Relaxed structures: Im-3 IrAs3(100) on Pm-3m BaSnO3(100)

1 cell of IrAs3(100) on 4 of BaSnO3(100), with [010] along [010]; the film is strained by −2.9% and −2.9% in the plane and +1.7% along its normal. The learned potential PET-MAD placed the film on the substrate, for up to three pairs of terminations. DFT then relaxed up to 6 Å on each side of the interface, with the rest of the substrate held and the rest of the film rigid, and the same atoms of each slab alone.

The interface (72 As, 20 Ba, 24 Ir, 60 O and 20 Sn atoms), relaxed in r2SCAN+rVV10:
196
Lattice="8.2465 0 0 0 8.2465 0 0 0 60.48" pbc="T T F"
O 2.059 2.06 7.301
O 6.182 2.06 7.301
O 2.059 6.183 7.301
O 6.182 6.183 7.301
Ba 0.001 4.122 7.425
Ba 4.125 4.122 7.425
Ba 0.001 8.245 7.425
Ba 4.125 8.245 7.425
Sn 2.061 2.059 9.34
Sn 6.184 2.059 9.34
Sn 2.061 6.183 9.34
Sn 6.184 6.183 9.34
O 0 2.06 9.361
O 4.123 2.06 9.361
O 2.062 4.122 9.361
O 6.185 4.122 9.361
O 0 6.183 9.361
O 4.123 6.183 9.361
O 2.062 8.245 9.361
O 6.185 8.245 9.361
O 2.061 2.062 11.411
O 6.184 2.062 11.411
Ba 4.121 4.12 11.439
Ba 8.244 4.12 11.439
O 2.061 6.185 11.411
O 6.184 6.185 11.411
Ba 4.121 8.244 11.439
Ba 8.244 8.244 11.439
O 2.062 0 13.474
O 6.185 0 13.474
O 0 2.062 13.474
Sn 2.062 2.062 13.474
O 4.123 2.062 13.474
Sn 6.185 2.062 13.474
O 2.062 4.123 13.474
O 6.185 4.123 13.474
O 0 6.185 13.474
Sn 2.062 6.185 13.474
O 4.123 6.185 13.474
Sn 6.185 6.185 13.474
Ba 0 0 15.535
Ba 4.123 0 15.535
O 2.062 2.062 15.535
O 6.185 2.062 15.535
Ba 0 4.123 15.535
Ba 4.123 4.123 15.535
O 2.062 6.185 15.535
O 6.185 6.185 15.535
O 2.062 0 17.597
O 6.185 0 17.597
O 0 2.062 17.597
Sn 2.062 2.062 17.597
O 4.123 2.062 17.597
Sn 6.185 2.062 17.597
O 2.062 4.123 17.597
O 6.185 4.123 17.597
O 0 6.185 17.597
Sn 2.062 6.185 17.597
O 4.123 6.185 17.597
Sn 6.185 6.185 17.597
Ba 0 0 19.659
Ba 4.123 0 19.659
O 2.062 2.062 19.659
O 6.185 2.062 19.659
Ba 0 4.123 19.659
Ba 4.123 4.123 19.659
O 2.062 6.185 19.659
O 6.185 6.185 19.659
O 2.088 8.237 21.648
O 6.16 0.004 21.665
O 0.008 2.038 21.675
Sn 2.048 2.043 21.721
O 4.128 2.097 21.723
Sn 6.211 2.06 21.724
O 6.228 4.135 21.742
O 4.128 6.142 21.713
Sn 2.054 6.188 21.742
Sn 6.195 6.199 21.72
O 8.245 6.201 21.742
O 2.027 4.116 21.756
Ba 4.122 4.084 23.601
Ba 4.109 0.016 23.653
O 1.971 1.853 23.8
O 6.329 1.977 23.789
Ba 0.022 4.108 23.797
O 2.036 6.334 23.835
O 6.215 6.396 23.829
Ba 0.012 8.24 23.758
O 2.241 4.054 25.327
O 6.022 4.189 25.412
O 4.176 1.837 25.507
Sn 5.943 6.126 25.85
O 4.067 6.656 25.765
Sn 2.212 2.131 25.885
Sn 6.09 2.26 25.869
O 0.15 5.857 25.972
Sn 2.201 5.963 25.955
O 0.028 2.149 26.091
O 1.45 0.025 26.222
O 6.642 0.304 26.253
As 8.232 0.493 27.221
As 7.723 6.371 27.623
As 2.462 2.258 28.505
As 2.447 4.833 28.495
As 5.376 3.406 28.661
As 7.642 3.402 29.047
Ir 0.407 1.358 29.516
Ir 4.469 1.402 29.609
Ir 0.373 5.448 29.615
Ir 4.474 5.476 29.595
As 6.554 0.523 30.411
As 3.645 7.554 30.396
As 6.529 6.288 30.491
As 1.256 7.538 30.456
As 1.194 2.178 31.698
As 3.728 2.195 31.704
As 1.212 4.609 31.729
As 3.736 4.63 31.69
As 6.587 0.554 32.898
As 6.583 6.292 32.935
As 1.27 7.535 33.002
As 3.668 7.533 32.965
Ir 0.402 1.348 33.862
Ir 4.524 1.348 33.859
Ir 0.401 5.472 33.861
Ir 4.526 5.469 33.859
As 5.388 3.404 34.74
As 7.786 3.415 34.739
As 2.464 2.152 34.793
As 2.463 4.669 34.791
As 5.3 0.489 36.02
As 7.845 0.507 36.019
As 5.327 6.315 36.02
As 7.869 6.332 36.02
As 2.462 2.155 37.247
As 2.464 4.675 37.246
As 5.387 3.405 37.301
As 7.788 3.412 37.301
Ir 0.402 1.346 38.178
Ir 4.524 1.349 38.18
Ir 0.4 5.471 38.178
Ir 4.525 5.471 38.181
As 6.587 0.546 39.11
As 6.587 6.275 39.113
As 1.264 7.527 39.06
As 3.663 7.538 39.058
As 1.204 2.192 40.339
As 3.745 2.208 40.339
As 1.177 4.613 40.339
As 3.722 4.63 40.338
As 6.587 0.551 41.566
As 6.585 6.279 41.567
As 1.264 7.528 41.621
As 3.665 7.535 41.62
Ir 0.402 1.348 42.5
Ir 4.524 1.348 42.498
Ir 0.401 5.472 42.5
Ir 4.526 5.469 42.497
As 2.464 2.152 43.432
As 5.388 3.404 43.379
As 7.786 3.415 43.377
As 2.463 4.669 43.429
As 5.3 0.489 44.659
As 7.845 0.507 44.657
As 5.327 6.315 44.658
As 7.869 6.332 44.658
As 2.462 2.155 45.886
As 5.387 3.405 45.94
As 7.788 3.412 45.94
As 2.464 4.675 45.885
Ir 0.402 1.346 46.817
Ir 4.524 1.349 46.819
Ir 0.4 5.471 46.817
Ir 4.525 5.471 46.82
As 1.264 7.527 47.698
As 3.663 7.538 47.697
As 6.585 0.538 47.753
As 6.584 6.28 47.757
As 1.207 2.184 48.96
As 3.73 2.196 48.958
As 1.205 4.627 48.963
As 3.729 4.624 48.957
As 6.608 0.518 50.21
As 6.606 6.298 50.213
As 1.285 7.525 50.241
As 3.679 7.53 50.248
Ir 0.448 1.377 51.032
Ir 0.444 5.434 51.033
Ir 4.533 1.347 51.112
Ir 4.531 5.468 51.115
As 5.496 3.408 51.608
As 7.743 3.405 51.783
As 2.469 2.229 51.972
As 2.467 4.596 51.99
As 5.47 0.412 53.238
As 5.448 6.414 53.241

The strained slab of Im-3 IrAs3(100) alone (72 As and 24 Ir atoms), relaxed in r2SCAN+rVV10:
96
Lattice="8.2465 0 0 0 8.2465 0 0 0 40.32" pbc="T T F"
As 6.648 0.477 7.788
As 6.648 6.313 7.788
As 2.482 2.174 8.455
As 2.482 4.616 8.454
As 5.467 3.395 8.627
As 7.679 3.395 8.863
Ir 0.381 1.324 9.377
Ir 4.596 1.319 9.357
Ir 0.381 5.466 9.377
Ir 4.596 5.47 9.357
As 1.295 7.518 10.174
As 3.688 7.518 10.156
As 6.608 0.505 10.408
As 6.608 6.286 10.408
As 1.244 2.17 11.508
As 3.783 2.172 11.491
As 1.243 4.619 11.507
As 3.783 4.617 11.491
As 6.624 0.519 12.831
As 6.624 6.271 12.83
As 1.305 7.518 12.763
As 3.699 7.516 12.753
Ir 0.44 1.333 13.684
Ir 4.562 1.333 13.681
Ir 0.439 5.457 13.683
Ir 4.564 5.454 13.681
As 2.502 2.137 14.616
As 5.426 3.389 14.563
As 7.824 3.4 14.561
As 2.502 4.654 14.613
As 5.338 0.474 15.842
As 7.883 0.492 15.841
As 5.365 6.3 15.842
As 7.907 6.316 15.842
As 2.5 2.14 17.07
As 5.426 3.389 17.123
As 7.827 3.397 17.123
As 2.502 4.66 17.069
Ir 0.441 1.331 18
Ir 4.562 1.334 18.003
Ir 0.439 5.456 18
Ir 4.564 5.456 18.003
As 6.625 0.531 18.932
As 6.625 6.26 18.935
As 1.303 7.512 18.882
As 3.701 7.523 18.88
As 1.242 2.177 20.161
As 3.784 2.193 20.161
As 1.215 4.598 20.162
As 3.76 4.615 20.16
As 6.625 0.536 21.388
As 6.623 6.263 21.389
As 1.302 7.513 21.443
As 3.703 7.52 21.443
Ir 0.44 1.333 22.323
Ir 4.562 1.333 22.32
Ir 0.439 5.457 22.322
Ir 4.564 5.454 22.32
As 5.426 3.389 23.201
As 7.824 3.4 23.2
As 2.502 2.137 23.254
As 2.502 4.654 23.252
As 5.338 0.474 24.481
As 7.883 0.492 24.48
As 5.365 6.3 24.481
As 7.907 6.316 24.48
As 2.5 2.14 25.708
As 2.502 4.66 25.707
As 5.426 3.389 25.762
As 7.827 3.397 25.762
Ir 0.441 1.331 26.639
Ir 4.562 1.334 26.641
Ir 0.439 5.456 26.639
Ir 4.564 5.456 26.642
As 1.303 7.512 27.521
As 3.701 7.523 27.519
As 6.623 0.523 27.576
As 6.622 6.265 27.579
As 1.246 2.169 28.783
As 3.769 2.181 28.78
As 1.244 4.612 28.785
As 3.767 4.609 28.779
As 6.647 0.503 30.032
As 6.644 6.283 30.035
As 1.323 7.51 30.063
As 3.718 7.515 30.07
Ir 4.571 1.332 30.934
Ir 0.486 1.362 30.854
Ir 0.482 5.419 30.855
Ir 4.569 5.453 30.938
As 5.534 3.393 31.43
As 7.782 3.389 31.605
As 2.507 2.213 31.794
As 2.505 4.581 31.812
As 5.508 0.397 33.06
As 5.487 6.399 33.063

The interface (72 As, 20 Ba, 24 Ir, 60 O and 20 Sn atoms), relaxed in r2SCAN+rVV10:
196
Lattice="8.2465 0 0 0 8.2465 0 0 0 60.48" pbc="T T F"
Sn 2.06 2.06 7.348
O 4.122 2.059 7.329
Sn 6.183 2.06 7.348
O 8.245 2.059 7.329
O 2.064 4.122 7.329
O 6.187 4.122 7.329
Sn 2.06 6.184 7.348
O 4.122 6.182 7.329
Sn 6.183 6.184 7.348
O 8.245 6.182 7.329
O 2.064 8.245 7.329
O 6.187 8.245 7.329
Ba 4.122 4.12 9.32
Ba 8.245 4.12 9.32
Ba 4.122 8.243 9.32
Ba 8.245 8.243 9.32
O 2.062 2.061 9.374
O 6.185 2.061 9.374
O 2.062 6.184 9.374
O 6.185 6.184 9.374
O 0.001 2.061 11.43
Sn 2.062 2.06 11.436
O 4.124 2.061 11.43
Sn 6.186 2.06 11.436
O 2.064 4.122 11.431
O 6.187 4.122 11.431
O 0.001 6.184 11.43
Sn 2.062 6.183 11.436
O 4.124 6.184 11.43
Sn 6.186 6.183 11.436
O 2.064 8.245 11.431
O 6.187 8.245 11.431
Ba 0 0 13.49
Ba 4.123 0 13.49
O 2.062 2.062 13.49
O 6.185 2.062 13.49
Ba 0 4.123 13.49
Ba 4.123 4.123 13.49
O 2.062 6.185 13.49
O 6.185 6.185 13.49
O 2.062 0 15.552
O 6.185 0 15.552
O 0 2.062 15.552
Sn 2.062 2.062 15.552
O 4.123 2.062 15.552
Sn 6.185 2.062 15.552
O 2.062 4.123 15.552
O 6.185 4.123 15.552
O 0 6.185 15.552
Sn 2.062 6.185 15.552
O 4.123 6.185 15.552
Sn 6.185 6.185 15.552
Ba 0 0 17.614
Ba 4.123 0 17.614
O 2.062 2.062 17.614
O 6.185 2.062 17.614
Ba 0 4.123 17.614
Ba 4.123 4.123 17.614
O 2.062 6.185 17.614
O 6.185 6.185 17.614
O 2.062 0 19.675
O 6.185 0 19.675
O 0 2.062 19.675
Sn 2.062 2.062 19.675
O 4.123 2.062 19.675
Sn 6.185 2.062 19.675
O 2.062 4.123 19.675
O 6.185 4.123 19.675
O 0 6.185 19.675
Sn 2.062 6.185 19.675
O 4.123 6.185 19.675
Sn 6.185 6.185 19.675
Ba 4.134 0 21.713
Ba 8.237 0 21.714
O 2.063 2.095 21.722
Ba 4.136 4.123 21.723
Ba 8.236 4.123 21.722
O 2.063 6.152 21.722
O 6.185 2.049 21.753
O 6.185 6.197 21.753
O 2.058 0 23.64
Sn 2.062 2.063 23.749
Sn 2.062 6.183 23.75
O 4.161 2.064 23.811
Sn 6.187 2.056 23.831
O 8.212 2.073 23.807
O 2.066 4.123 23.778
O 4.161 6.183 23.811
Sn 6.187 6.191 23.831
O 8.212 6.174 23.807
O 6.179 4.123 23.918
O 6.191 0 23.963
O 2.066 1.963 25.728
O 2.066 6.283 25.728
Ba 0.202 0 25.829
Ba 3.917 0 25.817
Ba 0.1 4.123 25.857
Ba 4.013 4.123 25.863
O 6.205 2.116 26.008
O 6.205 6.13 26.009
As 6.165 1.407 27.799
As 6.165 6.837 27.799
As 2 2.866 28.564
As 2 5.376 28.563
As 7.223 4.121 29.116
As 5.011 4.121 29.15
Ir 4.08 2.037 29.595
Ir 8.146 2.032 29.572
Ir 4.08 6.206 29.595
Ir 8.146 6.21 29.572
As 0.798 8.245 30.387
As 3.183 8.245 30.397
As 6.116 1.222 30.59
As 6.115 7.02 30.59
As 0.724 2.893 31.686
As 3.247 2.89 31.69
As 0.723 5.35 31.685
As 3.246 5.352 31.69
As 6.114 1.256 32.994
As 6.114 6.987 32.994
As 0.791 8.245 32.965
As 3.184 8.243 32.967
Ir 4.05 2.06 33.864
Ir 8.175 2.059 33.867
Ir 4.052 6.181 33.864
Ir 8.174 6.184 33.866
As 4.914 4.116 34.746
As 7.312 4.126 34.744
As 1.99 2.864 34.799
As 1.99 5.381 34.796
As 4.827 1.201 36.025
As 7.372 1.219 36.024
As 4.853 7.027 36.025
As 7.395 7.043 36.025
As 1.988 2.867 37.253
As 4.914 4.116 37.307
As 7.315 4.123 37.307
As 1.99 5.386 37.252
Ir 4.051 2.061 38.186
Ir 8.176 2.058 38.184
Ir 4.052 6.183 38.187
Ir 8.174 6.183 38.184
As 3.189 0.003 39.064
As 6.113 1.258 39.115
As 6.114 6.987 39.118
As 0.791 8.239 39.065
As 0.73 2.904 40.345
As 3.272 2.92 40.344
As 0.703 5.324 40.345
As 3.248 5.342 40.344
As 3.192 0 41.626
As 6.114 1.263 41.571
As 6.112 6.99 41.572
As 0.79 8.239 41.626
Ir 4.05 2.06 42.503
Ir 8.175 2.059 42.506
Ir 4.052 6.181 42.503
Ir 8.174 6.184 42.505
As 1.99 2.864 43.438
As 4.914 4.116 43.385
As 7.312 4.126 43.383
As 1.99 5.381 43.435
As 4.827 1.201 44.664
As 7.372 1.219 44.663
As 4.853 7.027 44.664
As 7.395 7.043 44.664
As 1.988 2.867 45.892
As 4.914 4.116 45.945
As 7.315 4.123 45.945
As 1.99 5.386 45.891
Ir 4.051 2.061 46.825
Ir 8.176 2.058 46.822
Ir 4.052 6.183 46.825
Ir 8.174 6.183 46.822
As 3.189 0.003 47.702
As 0.791 8.239 47.704
As 6.112 1.25 47.759
As 6.11 6.992 47.762
As 0.734 2.896 48.966
As 3.257 2.908 48.963
As 0.732 5.339 48.968
As 3.256 5.336 48.962
As 6.135 1.23 50.215
As 6.132 7.01 50.218
As 0.811 8.237 50.246
As 3.206 8.241 50.254
Ir 8.221 2.089 51.037
Ir 8.217 6.146 51.039
Ir 4.059 2.059 51.117
Ir 4.057 6.18 51.121
As 5.022 4.12 51.613
As 7.27 4.116 51.788
As 1.996 2.94 51.978
As 1.994 5.308 51.995
As 4.997 1.124 53.243
As 4.975 7.126 53.246
